Relaxed structures: Fddd Ag2SeO4(011) on Pm-3m BaZrO3(110)

1 cell of Ag2SeO4(011) on 2 of BaZrO3(110), with [100] along [1-10]; the film is strained by +1.2% and −0.4% in the plane and −0.7% along its normal. The learned potential PET-MAD placed the film on the substrate, for up to three pairs of terminations. DFT then relaxed up to 6 Å on each side of the interface, with the rest of the substrate held and the rest of the film rigid, and the same atoms of each slab alone.

The interface (24 Ag, 14 Ba, 90 O, 12 Se and 14 Zr atoms), relaxed in r2SCAN+rVV10:
154
Lattice="0 5.9322 0 -8.3894 0 0 0 0 57.6" pbc="T T F"
O -6.289 4.788 6.904
O -2.095 4.788 6.904
O -8.386 2.798 7.846
O -4.192 2.798 7.846
Ba -8.388 0.053 7.899
Ba -4.193 0.053 7.899
Zr -6.291 3.191 7.971
Zr -2.096 3.191 7.971
O -6.291 1.334 9.293
O -2.096 1.334 9.293
O -6.294 4.259 9.618
O -2.099 4.259 9.618
Zr -6.292 0.036 10.902
Zr -2.097 0.036 10.902
Ba -4.194 2.973 10.948
Ba 0.001 2.973 10.948
O -4.194 5.914 10.901
O 0.001 5.914 10.901
O -6.292 1.483 12.4
O -2.097 1.483 12.4
O -6.292 4.449 12.4
O -2.097 4.449 12.4
Ba -4.195 0 13.883
Ba 0 0 13.883
Zr -6.292 2.966 13.883
O -4.195 2.966 13.883
Zr -2.097 2.966 13.883
O 0 2.966 13.883
O -6.292 1.483 15.366
O -2.097 1.483 15.366
O -6.292 4.449 15.366
O -2.097 4.449 15.366
Zr -6.292 0 16.85
O -4.195 0 16.85
Zr -2.097 0 16.85
O 0 0 16.85
Ba -4.195 2.966 16.85
Ba 0 2.966 16.85
O -6.292 1.483 18.332
O -2.097 1.483 18.332
O -6.292 4.449 18.332
O -2.097 4.449 18.332
Ba -4.195 0 19.816
Ba 0 0 19.816
Zr -6.292 2.966 19.816
O -4.195 2.966 19.816
Zr -2.097 2.966 19.816
O 0 2.966 19.816
O -6.292 1.483 21.299
O -2.097 1.483 21.299
O -6.292 4.449 21.299
O -2.097 4.449 21.299
O -8.387 0.002 22.747
Zr -6.305 0.019 22.786
O -4.191 0.003 22.803
Zr -2.081 0.019 22.784
Ba -8.374 2.976 22.786
Ba -4.192 2.989 22.755
O -2.052 4.333 24.14
O -6.294 4.336 24.154
O -6.323 1.35 24.376
O -2.067 1.334 24.402
O -4.179 2.893 25.57
Ba -4.218 0.074 25.658
O -8.377 2.88 25.734
Zr -6.247 3.085 25.731
Zr -2.095 3.09 25.714
Ba -0.022 0.074 25.856
O -6.284 4.571 27.022
O -2.135 4.574 27.019
O -6.066 1.467 27.405
O -2.12 1.544 27.459
Ag -7.986 3.762 28.247
Ag -3.708 4.885 28.484
O -8.036 0.285 28.775
Se -6.541 0.971 28.912
Se -2.405 1.928 29.043
O -3.894 2.608 29.162
O -1.212 2.91 29.644
O -5.418 5.908 29.616
O -6.724 2.26 29.94
O -2.454 0.582 30.007
Ag -0.728 5.099 30.644
Ag -5.079 3.752 30.807
Ag -4.235 0.776 31.637
Ag -0.046 2.037 31.599
O -7.125 4.19 31.864
O -2.837 4.609 31.885
O -0.125 0.177 33.043
O -4.343 2.758 33.056
Se -2.964 3.66 33.228
Se -7.167 5.146 33.215
O -5.787 0.116 33.387
O -1.614 2.7 33.4
O -7.274 4.23 34.601
O -3.091 4.591 34.602
Ag -1.764 0.671 34.692
Ag -5.974 2.17 34.681
Ag -0.863 3.669 35.782
Ag -5.07 5.169 35.769
O -3.75 1.248 35.862
O -7.952 1.61 35.864
O -5.22 3.143 37.064
O -1.05 5.724 37.077
Se -8.06 0.694 37.249
Se -3.873 2.18 37.236
O -2.494 3.082 37.408
O -6.71 5.666 37.421
O -3.981 1.264 38.622
O -8.186 1.625 38.623
Ag -6.86 3.638 38.713
Ag -2.681 5.136 38.702
Ag -5.959 0.703 39.803
Ag -1.777 2.203 39.79
O -0.456 4.214 39.883
O -4.658 4.576 39.885
O -1.927 0.177 41.085
O -6.146 2.758 41.098
Se -4.766 3.66 41.27
Se -0.58 5.146 41.257
O -7.59 0.116 41.429
O -3.416 2.7 41.442
O -0.688 4.23 42.643
O -4.893 4.591 42.644
Ag -3.567 0.671 42.734
Ag -7.777 2.17 42.723
Ag -2.665 3.669 43.824
Ag -6.872 5.169 43.811
O -5.552 1.248 43.904
O -1.365 1.61 43.906
O -7.023 3.143 45.106
O -2.852 5.724 45.119
Se -1.473 0.694 45.291
Se -5.675 2.18 45.278
O -4.296 3.082 45.45
O -0.122 5.666 45.463
O -5.808 1.236 46.637
O -1.574 1.645 46.648
Ag -0.201 3.627 46.801
Ag -4.424 5.165 46.779
Ag -3.552 2.305 47.826
Ag -7.752 0.597 47.851
O -2.155 4.338 47.917
O -6.361 4.496 47.928
O -3.656 0.237 49.174
O -7.846 2.671 49.213
Se -2.33 5.19 49.34
Se -6.515 3.648 49.357
O -0.993 0.232 49.568
O -5.175 2.676 49.564
Ag -5.854 0.668 50.113
Ag -1.674 2.242 50.11
O -2.513 4.165 50.612
O -6.684 4.679 50.627

The strained slab of Fddd Ag2SeO4(011) alone (24 Ag, 48 O and 12 Se atoms), relaxed in r2SCAN+rVV10:
84
Lattice="0 5.9322 0 -8.3894 0 0 0 0 35.84" pbc="T T F"
O -1.881 1.282 6.552
O -6.053 1.784 6.569
Ag -6.874 3.718 7.087
Ag -2.691 5.279 7.077
O -3.379 3.271 7.632
O -7.563 5.73 7.631
Se -6.228 0.771 7.849
Se -2.044 2.294 7.834
O -0.707 3.254 8.001
O -4.896 5.738 8.026
O -2.21 1.432 9.25
O -6.401 1.632 9.264
Ag -0.794 5.338 9.337
Ag -4.99 3.663 9.358
Ag -4.144 0.774 10.402
Ag -8.364 2.312 10.377
O -6.984 4.303 10.526
O -2.748 4.697 10.539
O -0.045 0.277 11.714
O -4.263 2.858 11.727
Se -2.884 3.759 11.899
Se -7.087 5.246 11.885
O -5.707 0.216 12.057
O -1.534 2.8 12.07
O -7.195 4.33 13.271
O -3.011 4.691 13.273
Ag -1.684 0.771 13.362
Ag -5.894 2.27 13.351
Ag -4.99 5.269 14.44
O -3.67 1.348 14.533
O -7.872 1.71 14.534
Ag -0.783 3.769 14.452
O -5.141 3.243 15.735
O -0.97 5.824 15.748
Se -7.98 0.793 15.92
Se -3.793 2.28 15.906
O -2.414 3.182 16.078
O -6.63 5.766 16.091
O -3.901 1.364 17.292
O -8.107 1.724 17.294
Ag -6.78 3.737 17.383
Ag -2.601 5.236 17.372
Ag -5.879 0.803 18.473
Ag -1.697 2.303 18.461
O -0.377 4.314 18.554
O -4.578 4.676 18.555
O -1.847 0.277 19.756
O -6.066 2.858 19.769
Se -4.686 3.759 19.941
Se -0.5 5.246 19.927
O -7.51 0.216 20.099
O -3.336 2.8 20.112
O -0.608 4.33 21.313
O -4.813 4.691 21.315
Ag -3.487 0.771 21.404
Ag -7.697 2.27 21.393
Ag -2.585 3.769 22.494
Ag -6.793 5.269 22.482
O -5.472 1.348 22.575
O -1.285 1.71 22.576
O -6.943 3.243 23.777
O -2.772 5.824 23.79
Se -5.596 2.28 23.948
Se -1.393 0.793 23.962
O -4.216 3.182 24.12
O -0.043 5.766 24.133
O -5.728 1.336 25.307
O -1.494 1.744 25.318
Ag -4.344 5.265 25.45
Ag -0.121 3.727 25.471
Ag -7.672 0.697 26.521
Ag -3.472 2.405 26.496
O -2.076 4.438 26.587
O -6.281 4.595 26.598
O -3.576 0.337 27.845
O -7.766 2.771 27.883
Se -6.435 3.748 28.027
Se -2.25 5.29 28.01
O -0.913 0.332 28.238
O -5.095 2.776 28.234
Ag -5.774 0.768 28.783
Ag -1.595 2.342 28.78
O -2.433 4.265 29.282
O -6.604 4.779 29.297
